Relaxed surfaces of Gd4Al4O11 (Pm)

Miller indices refer to the conventional cell with roughly a = 5.2 Å, b = 7.4 Å, c = 5.3 Å, beta = 90.1°. A slab's termination, or an adsorbate's site, needn't be the most stable one. Unless it was free, the lattice is the bulk crystal's, which may come from another functional.

A (001) slab (16 Al, 16 Gd and 44 O atoms), relaxed in r2SCAN with the first 30 atoms held:
76
Lattice="7.4154 0 0 0 10.486 0 0 0 25.9767" pbc="T T F"
Gd 3.708 2.616 11.297
Gd 3.708 7.859 11.297
O 0 4.827 11.419
O 0 10.07 11.419
Al 1.865 5.199 11.484
Al 5.551 5.199 11.484
Al 1.865 10.442 11.484
Al 5.551 10.442 11.484
Gd 0 2.54 11.685
Gd 0 7.783 11.685
O 2.144 3.723 12.631
O 5.272 3.723 12.631
O 2.144 8.966 12.631
O 5.272 8.966 12.631
O 1.59 1.101 12.988
O 5.825 1.101 12.988
O 1.59 6.344 12.988
O 5.825 6.344 12.988
Gd 3.708 5.173 13.927
Gd 3.708 10.416 13.927
Al 1.862 2.592 14.138
Al 5.553 2.592 14.138
O 0 2.96 14.051
Al 1.862 7.835 14.138
Al 5.553 7.835 14.138
O 0 8.203 14.051
O 3.708 2.219 14.218
O 3.708 7.462 14.218
Gd 0 0.007 14.341
Gd 0 5.25 14.341
O 5.714 0.927 7.925
O 1.701 6.17 7.925
Gd 3.784 0.068 8.647
Gd 3.631 5.311 8.647
O 7.379 2.972 8.795
O 0.036 8.215 8.795
O 3.73 2.304 8.929
Al 5.623 2.446 8.932
Al 1.786 2.464 8.862
O 3.686 7.547 8.929
Al 1.792 7.689 8.932
Al 5.629 7.707 8.862
Gd 0.011 5.226 9.006
Gd 7.404 10.469 9.006
O 2.112 4.065 9.903
O 5.271 4.079 9.909
O 2.145 9.322 9.909
O 5.303 9.308 9.903
O 1.59 1.45 10.395
O 5.825 6.693 10.395
O 5.816 1.472 10.462
O 1.599 6.715 10.462
O 2.102 4.107 15.188
O 5.314 4.107 15.189
O 2.102 9.35 15.189
O 5.314 9.35 15.188
O 1.593 1.449 15.727
O 5.822 1.45 15.73
O 1.593 6.693 15.73
O 5.823 6.692 15.727
Gd 3.708 2.613 16.672
Al 1.925 5.069 16.707
Al 5.49 5.069 16.707
Gd 3.707 7.856 16.672
Al 1.925 10.312 16.707
Al 5.491 10.312 16.707
O 0 5.013 16.79
O 0 10.256 16.79
O 3.707 0.345 16.942
O 3.708 5.588 16.942
Gd 0 2.718 17.045
Gd 0 7.961 17.045
O 1.959 3.56 17.735
O 5.457 3.56 17.736
O 1.959 8.803 17.736
O 5.457 8.803 17.735

A (010) slab (16 Al, 16 Gd and 44 O atoms), relaxed in r2SCAN:
76
Lattice="5.2984 0 0 0.0318 10.4859 0 0 0 30.2108" pbc="T T F"
O 5.259 7.442 7.633
Gd 4.984 5.273 7.879
Gd 2.23 7.743 7.91
O 3.722 3.747 9.179
O 3.544 9.015 9.243
O 0.916 4.002 9.307
O 1.065 9.276 9.262
Al 5.063 7.986 9.42
Al 2.449 5.03 9.485
Al 5.065 2.573 9.698
O 3.911 6.375 9.676
Al 2.442 10.447 9.698
O 1.294 6.626 9.754
O 3.815 1.169 9.879
O 1.164 1.361 9.879
O 4.987 8.172 11.345
Gd 2.554 2.524 11.381
O 2.388 4.819 11.367
Gd 5.273 5.277 11.372
Gd 2.613 7.755 11.373
Gd 5.235 10.47 11.377
O 4.966 2.987 11.462
O 2.376 10.043 11.462
O 1.274 6.676 12.935
O 3.891 1.097 12.999
O 1.249 1.439 12.98
O 3.915 6.338 12.961
Al 5.068 7.822 13.247
Al 5.045 2.581 13.28
Al 2.416 5.187 13.256
Al 2.415 10.437 13.288
O 0.911 4.072 13.523
O 3.571 8.948 13.541
O 0.913 9.295 13.524
O 3.55 3.723 13.575
O 5.139 2.194 15.12
Gd 2.213 2.608 15.107
Gd 4.852 5.153 15.113
O 5.155 7.437 15.091
Gd 2.229 7.851 15.103
Gd 4.868 10.396 15.097
O 3.566 8.966 16.636
O 3.555 3.705 16.67
O 0.897 4.052 16.687
O 0.927 9.315 16.688
Al 2.399 5.194 16.923
Al 5.061 7.824 16.931
Al 5.052 2.579 16.964
Al 2.431 10.43 16.955
O 3.907 6.34 17.211
O 1.265 6.682 17.23
O 3.899 1.095 17.25
O 1.258 1.433 17.276
O 2.36 4.8 18.748
O 4.982 8.23 18.749
Gd 5.257 0.034 18.838
Gd 2.597 2.512 18.837
Gd 5.219 5.227 18.834
Gd 2.57 7.767 18.83
O 2.404 10.062 18.844
O 4.971 2.929 18.865
O 3.831 6.412 20.331
O 1.18 6.604 20.332
O 3.895 1.132 20.535
O 1.278 1.383 20.456
Al 2.426 5.204 20.513
Al 5.081 7.816 20.512
Al 2.465 10.273 20.726
Al 5.047 2.743 20.791
O 1.049 4.033 20.948
O 0.932 9.245 20.904
O 3.528 3.772 20.968
O 3.737 8.99 21.032
Gd 4.968 0.03 22.332
Gd 2.214 2.5 22.301
O 5.243 2.199 22.577

A (001) slab (8 Al, 8 Gd and 22 O atoms), relaxed in r2SCAN with the first 15 atoms held:
38
Lattice="5.243 0 0 0 7.4154 0 0 0 25.6094" pbc="T T F"
Gd 0.086 3.708 11.269
O 2.299 0 11.393
Al 2.667 1.862 11.48
Al 2.667 5.553 11.48
O 3.04 3.708 11.56
Gd 0.009 0 11.683
O 1.177 2.122 12.621
O 1.177 5.293 12.621
O 3.798 1.577 12.988
O 3.798 5.839 12.988
Gd 2.627 3.708 13.937
O 0.416 0 14.059
Al 0.044 1.865 14.125
Al 0.044 5.551 14.125
Gd 2.703 0 14.325
O 3.679 1.781 7.893
O 3.679 5.634 7.893
Gd 2.724 3.708 8.483
O 0.463 0 8.683
Gd 2.734 0 8.939
Al 5.189 1.751 8.884
Al 5.189 5.664 8.884
O 1.512 2.159 9.883
O 1.512 5.256 9.883
O 4.194 1.582 10.416
O 4.194 5.833 10.416
O 1.546 2.112 15.185
O 1.546 5.304 15.185
O 4.136 1.629 15.706
O 4.136 5.786 15.706
Gd 0.057 3.708 16.649
Al 2.514 1.929 16.704
Al 2.514 5.487 16.704
O 2.487 0 16.765
O 3.025 3.708 16.928
Gd 0.173 0 17.015
O 1.007 1.941 17.725
O 1.007 5.474 17.725

A (021) slab (16 Al, 16 Gd and 44 O atoms), relaxed in r2SCAN with the first 29 atoms held:
76
Lattice="5.243 0 0 -0.0321 12.9336 0 0 0 27.3275" pbc="T T F"
Gd 0.086 1.755 11.488
Al 0.044 5.152 11.615
O 2.283 8.324 11.559
Al 0.028 11.631 11.597
O 3.04 1.993 11.655
Gd -0.007 8.561 11.725
O 1.504 12.73 12.026
O 4.142 6.541 12.252
O 1.52 5.931 12.501
O 4.126 12.705 12.685
Gd 2.627 3.941 13.017
Al 2.667 0.87 13.121
Al 2.651 7.327 13.134
O 0.4 10.508 13.087
Gd 2.687 10.726 13.24
O 1.177 1.954 13.562
O 3.782 8.727 13.766
O 1.161 8.113 14.002
O 3.798 1.942 14.219
Gd 0.07 6.096 14.526
Al 0.044 3.038 14.635
O 2.267 12.665 14.597
O 3.024 6.334 14.692
Al 0.028 9.493 14.653
Gd -0.023 12.902 14.763
O 1.52 4.137 15.064
O 4.126 10.882 15.29
O 1.504 10.272 15.539
O 4.142 4.113 15.722
O 0.442 12.547 7.637
O 4.622 6.172 7.798
Gd 0.004 10.626 8.467
Al 0.11 0.896 8.703
Gd 0.059 4.317 8.662
O 2.244 4.334 8.72
O 3.062 10.757 8.69
Al 0.047 7.381 8.801
O 1.363 8.519 8.84
O 4.211 2.208 9.037
O 1.554 1.59 9.443
O 4.025 8.312 9.602
Al 2.666 3.022 9.953
Al 2.607 9.456 9.974
Gd 2.602 12.514 10.01
O 0.471 6.233 10.128
Gd 2.736 6.268 10.121
O 4.858 12.748 10.112
O 1.137 10.605 10.473
O 3.865 4.365 10.71
O 1.177 3.749 11.017
O 3.787 10.518 11.196
Gd 2.627 8.262 16.05
O 0.42 1.908 16.121
Al 2.62 5.206 16.15
Al 2.654 11.651 16.166
Gd 2.708 2.122 16.263
O 1.114 6.28 16.568
O 3.796 0.131 16.836
O 1.134 12.444 17.105
O 3.702 6.243 17.31
O 2.223 4.03 17.597
Gd 0.079 10.359 17.634
Al 0.036 0.998 17.701
O 3.08 10.653 17.709
Gd 5.219 4.328 17.778
Al 5.216 7.324 17.757
O 1.446 8.419 18.07
O 4.104 2.307 18.277
O 1.529 1.651 18.628
O 4.046 8.456 18.666
Gd 2.481 12.546 19.032
O 0.407 6.103 19.097
Al 2.57 9.422 19.067
Al 2.656 3.052 19.158
Gd 2.561 6.443 19.325
O 1.494 10.724 19.634
